Relaxed structures: F-43m BN(100) on Pnma CsPbBr3(010)

10 cells of BN(100) on 1 of CsPbBr3(010), with [02-1] along [001]; the film is strained by +4.4% and −1.7% in the plane and −0.5% along its normal. The learned potential PET-MAD placed the film on the substrate, for up to three pairs of terminations. DFT then relaxed up to 6 Å on each side of the interface, with the rest of the substrate held and the rest of the film rigid, and the same atoms of each slab alone.

The strained slab of F-43m BN(100) alone (80 B and 80 N atoms), relaxed in r2SCAN+rVV10:
160
Lattice="7.9385 0 0 0 8.429 0 0 0 26.88" pbc="T T F"
B 5.546 0.901 6.761
B 0.783 2.585 6.759
B 3.958 4.268 6.763
B 7.134 5.958 6.759
B 2.374 7.638 6.761
N 6.733 0.48 7.162
N 4.359 1.323 7.165
N 1.968 2.165 7.164
N 7.536 3.005 7.164
N 5.147 3.851 7.166
N 2.77 4.688 7.164
N 0.383 5.539 7.16
N 5.948 6.38 7.165
N 3.561 7.22 7.167
N 1.188 8.059 7.162
B 1.575 0.897 8.045
B 7.928 4.274 8.043
B 3.165 5.953 8.047
B 6.338 7.646 8.049
B 3.958 0.058 8.057
B 7.134 1.742 8.058
B 4.753 2.587 8.051
B 2.37 3.426 8.06
B 5.548 5.115 8.059
B 0.786 6.798 8.058
N 2.77 0.491 8.966
N 0.382 1.307 8.967
N 5.949 2.175 8.968
N 3.557 2.994 8.969
N 1.181 3.863 8.964
N 6.735 4.678 8.967
N 4.36 5.548 8.967
N 1.972 6.364 8.968
N 7.536 7.232 8.964
N 5.143 8.052 8.969
B 7.925 0.055 9.856
B 5.545 0.9 9.858
B 3.163 1.742 9.857
B 0.782 2.586 9.857
B 6.338 3.428 9.856
B 3.957 4.272 9.858
B 1.575 5.113 9.856
B 7.132 5.958 9.857
B 4.751 6.8 9.857
B 2.369 7.643 9.857
N 6.735 0.477 10.76
N 4.353 1.32 10.76
N 1.972 2.163 10.76
N 7.529 3.006 10.76
N 5.147 3.849 10.76
N 2.765 4.692 10.76
N 0.384 5.534 10.76
N 5.941 6.377 10.76
N 3.559 7.22 10.76
N 1.178 8.063 10.76
B 3.956 0.056 11.656
B 1.575 0.899 11.656
B 7.131 1.742 11.656
B 4.75 2.584 11.656
B 2.368 3.427 11.656
B 7.925 4.27 11.656
B 5.544 5.113 11.656
B 3.162 5.956 11.656
B 0.781 6.799 11.656
B 6.338 7.642 11.656
N 2.765 0.477 12.556
N 0.384 1.32 12.556
N 5.941 2.163 12.556
N 3.559 3.006 12.556
N 1.178 3.849 12.556
N 6.735 4.692 12.556
N 4.353 5.534 12.556
N 1.972 6.377 12.556
N 7.529 7.22 12.556
N 5.147 8.063 12.556
B 7.925 0.056 13.453
B 5.544 0.899 13.453
B 3.162 1.742 13.453
B 0.781 2.584 13.453
B 6.338 3.427 13.453
B 3.956 4.27 13.453
B 1.575 5.113 13.453
B 7.131 5.956 13.453
B 4.75 6.799 13.453
B 2.368 7.642 13.453
N 6.735 0.477 14.353
N 4.353 1.32 14.353
N 1.972 2.163 14.353
N 7.529 3.006 14.353
N 5.147 3.849 14.353
N 2.765 4.692 14.353
N 0.384 5.534 14.353
N 5.941 6.377 14.353
N 3.559 7.22 14.353
N 1.178 8.063 14.353
B 3.956 0.056 15.249
B 1.575 0.899 15.249
B 7.131 1.742 15.249
B 4.75 2.584 15.249
B 2.368 3.427 15.249
B 7.925 4.27 15.249
B 5.544 5.113 15.249
B 3.162 5.956 15.249
B 0.781 6.799 15.249
B 6.338 7.642 15.249
N 2.765 0.477 16.15
N 0.384 1.32 16.15
N 5.941 2.163 16.15
N 3.559 3.006 16.15
N 1.178 3.849 16.15
N 6.735 4.692 16.15
N 4.353 5.534 16.15
N 1.972 6.377 16.15
N 7.529 7.22 16.15
N 5.147 8.063 16.15
B 7.926 0.056 17.03
B 5.545 0.9 17.025
B 3.163 1.742 17.03
B 0.782 2.586 17.025
B 6.338 3.428 17.03
B 3.957 4.271 17.025
B 1.575 5.114 17.03
B 7.133 5.957 17.025
B 4.751 6.8 17.03
B 2.37 7.643 17.025
N 6.718 0.484 17.935
N 4.371 1.314 17.935
N 1.955 2.17 17.935
N 7.546 3 17.935
N 5.13 3.856 17.935
N 2.783 4.686 17.935
N 0.367 5.542 17.935
N 5.959 6.372 17.935
N 3.543 7.228 17.935
N 1.196 8.058 17.935
B 3.958 0.058 18.839
B 1.575 0.9 18.829
B 7.133 1.744 18.839
B 4.751 2.586 18.829
B 2.37 3.43 18.839
B 7.926 4.272 18.829
B 5.546 5.116 18.839
B 3.163 5.957 18.829
B 0.783 6.801 18.839
B 6.338 7.643 18.829
N 2.78 0.515 19.745
N 0.369 1.282 19.744
N 5.956 2.201 19.745
N 3.545 2.968 19.744
N 1.193 3.887 19.745
N 6.72 4.654 19.744
N 4.368 5.572 19.745
N 1.957 6.34 19.744
N 7.544 7.258 19.745
N 5.132 8.026 19.744
B 7.925 0.057 20.098
B 3.161 1.742 20.098
B 6.337 3.428 20.098
B 1.574 5.114 20.098
B 4.749 6.8 20.098

The interface (80 B, 24 Br, 8 Cs, 80 N and 8 Pb atoms), relaxed in r2SCAN+rVV10:
200
Lattice="7.9385 0 0 0 8.429 0 0 0 50.4" pbc="T T F"
Br 0.334 0.029 6.534
Br 3.622 4.257 6.538
Cs 7.91 3.66 6.821
Cs 4.011 7.874 6.821
Br 5.485 1.664 9.14
Br 6.424 5.88 9.143
Pb 3.96 4.213 9.461
Pb 0.011 8.424 9.457
Br 1.503 2.573 9.93
Br 2.468 6.785 9.93
Cs 3.791 0.582 12.492
Br 4.482 4.184 12.492
Cs 0.179 4.796 12.492
Br 7.426 8.398 12.492
Br 1.507 2.561 15.023
Br 2.463 6.776 15.023
Pb 0 0 15.432
Pb 3.969 4.215 15.432
Br 5.476 1.653 15.84
Br 6.432 5.868 15.84
Br 0.513 0.031 18.371
Cs 7.76 3.633 18.371
Br 3.457 4.245 18.371
Cs 4.148 7.847 18.371
Br 5.476 1.653 20.902
Br 6.432 5.868 20.902
Pb 0 0 21.31
Pb 3.969 4.215 21.31
Br 1.507 2.561 21.718
Br 2.463 6.776 21.718
Cs 3.936 0.666 24.104
Br 4.304 4.703 24.246
Cs 0.156 4.769 24.191
Br 7.506 8.344 24.316
Br 6.016 2.554 26.55
Br 2.331 6.97 26.526
Br 2 2.588 26.565
Pb 4.005 4.564 27.22
Pb 0.184 0.52 27.335
Br 0.248 5.177 28.795
N 7.407 2.507 29.538
N 1.009 7.857 29.53
N 4.212 0.978 29.56
N 2.873 4.286 29.589
N 5.527 6.086 29.589
B 7.73 3.709 30.213
B 0.679 6.643 30.219
B 3.884 0.012 30.465
B 1.333 0.307 30.513
B 7.079 1.64 30.515
B 4.537 1.937 30.473
B 2.377 3.351 30.484
B 5.437 5.053 30.504
B 2.987 5.327 30.504
B 6.024 7.013 30.479
N 6.571 4.328 31.229
N 1.845 6.045 31.226
N 7.355 6.865 31.25
N 2.611 0.131 31.32
N 0.243 0.971 31.328
N 5.801 1.814 31.329
N 3.432 2.633 31.31
N 1.06 3.508 31.256
N 4.977 7.741 31.313
N 4.207 5.188 31.389
B 5.412 0.552 32.218
B 3 1.395 32.217
B 0.656 2.26 32.188
B 6.183 3.104 32.179
B 3.828 3.916 32.238
B 1.407 4.773 32.162
B 7.001 5.601 32.156
B 4.582 6.461 32.239
B 2.224 7.275 32.179
B 7.752 8.115 32.184
N 6.588 0.125 33.107
N 4.205 0.974 33.111
N 1.825 1.822 33.107
N 7.386 2.678 33.089
N 5.006 3.501 33.113
N 2.61 4.345 33.1
N 0.233 5.19 33.08
N 5.802 6.034 33.101
N 3.401 6.878 33.111
N 1.02 7.701 33.088
B 1.426 0.554 33.992
B 6.983 1.397 33.992
B 4.602 2.24 33.992
B 2.22 3.083 33.992
B 7.777 3.926 33.992
B 5.395 4.769 33.992
B 3.014 5.612 33.992
B 0.632 6.454 33.992
B 6.189 7.297 33.992
B 3.808 8.14 33.992
N 2.617 0.132 34.892
N 0.235 0.975 34.892
N 5.793 1.818 34.892
N 3.411 2.661 34.892
N 1.029 3.504 34.892
N 6.586 4.347 34.892
N 4.205 5.19 34.892
N 1.823 6.033 34.892
N 7.38 6.876 34.892
N 4.999 7.718 34.892
B 5.395 0.554 35.788
B 3.014 1.397 35.788
B 0.632 2.24 35.788
B 6.189 3.083 35.788
B 3.808 3.926 35.788
B 1.426 4.769 35.788
B 6.983 5.612 35.788
B 4.602 6.454 35.788
B 2.22 7.297 35.788
B 7.777 8.14 35.788
N 6.586 0.132 36.688
N 4.205 0.975 36.688
N 1.823 1.818 36.688
N 7.38 2.661 36.688
N 4.999 3.504 36.688
N 2.617 4.347 36.688
N 0.235 5.19 36.688
N 5.793 6.033 36.688
N 3.411 6.876 36.688
N 1.029 7.718 36.688
B 1.426 0.554 37.585
B 6.983 1.397 37.585
B 4.602 2.24 37.585
B 2.22 3.083 37.585
B 7.777 3.926 37.585
B 5.395 4.769 37.585
B 3.014 5.612 37.585
B 0.632 6.454 37.585
B 6.189 7.297 37.585
B 3.808 8.14 37.585
N 2.617 0.132 38.485
N 0.235 0.975 38.485
N 5.793 1.818 38.485
N 3.411 2.661 38.485
N 1.029 3.504 38.485
N 6.586 4.347 38.485
N 4.205 5.19 38.485
N 1.823 6.033 38.485
N 7.38 6.876 38.485
N 4.999 7.718 38.485
B 5.395 0.554 39.381
B 3.014 1.397 39.381
B 0.632 2.24 39.381
B 6.189 3.083 39.381
B 3.808 3.926 39.381
B 1.426 4.769 39.381
B 6.983 5.612 39.381
B 4.602 6.454 39.381
B 2.22 7.297 39.381
B 7.777 8.14 39.381
N 6.586 0.133 40.285
N 4.204 0.975 40.281
N 1.823 1.819 40.285
N 7.38 2.661 40.281
N 4.998 3.504 40.285
N 2.617 4.347 40.281
N 0.235 5.19 40.285
N 5.792 6.033 40.281
N 3.411 6.876 40.285
N 1.029 7.719 40.281
B 1.421 0.534 41.16
B 6.99 1.418 41.161
B 4.596 2.22 41.16
B 2.227 3.104 41.161
B 7.772 3.906 41.16
B 5.402 4.79 41.161
B 3.009 5.592 41.16
B 0.639 6.476 41.161
B 6.184 7.278 41.16
B 3.815 8.162 41.161
N 2.617 0.133 42.093
N 0.236 0.976 42.069
N 5.793 1.819 42.093
N 3.412 2.662 42.069
N 1.03 3.505 42.093
N 6.587 4.348 42.069
N 4.205 5.191 42.093
N 1.824 6.033 42.069
N 7.38 6.877 42.093
N 4.999 7.719 42.069
B 5.654 0.462 42.893
B 2.754 1.492 42.894
B 0.89 2.148 42.893
B 5.929 3.178 42.894
B 4.066 3.834 42.893
B 1.166 4.864 42.894
B 7.241 5.52 42.893
B 4.342 6.55 42.894
B 2.478 7.205 42.893
B 7.517 8.236 42.894
N 6.587 0.137 43.847
N 1.824 1.823 43.847
N 4.999 3.509 43.847
N 0.236 5.195 43.847
N 3.411 6.881 43.847
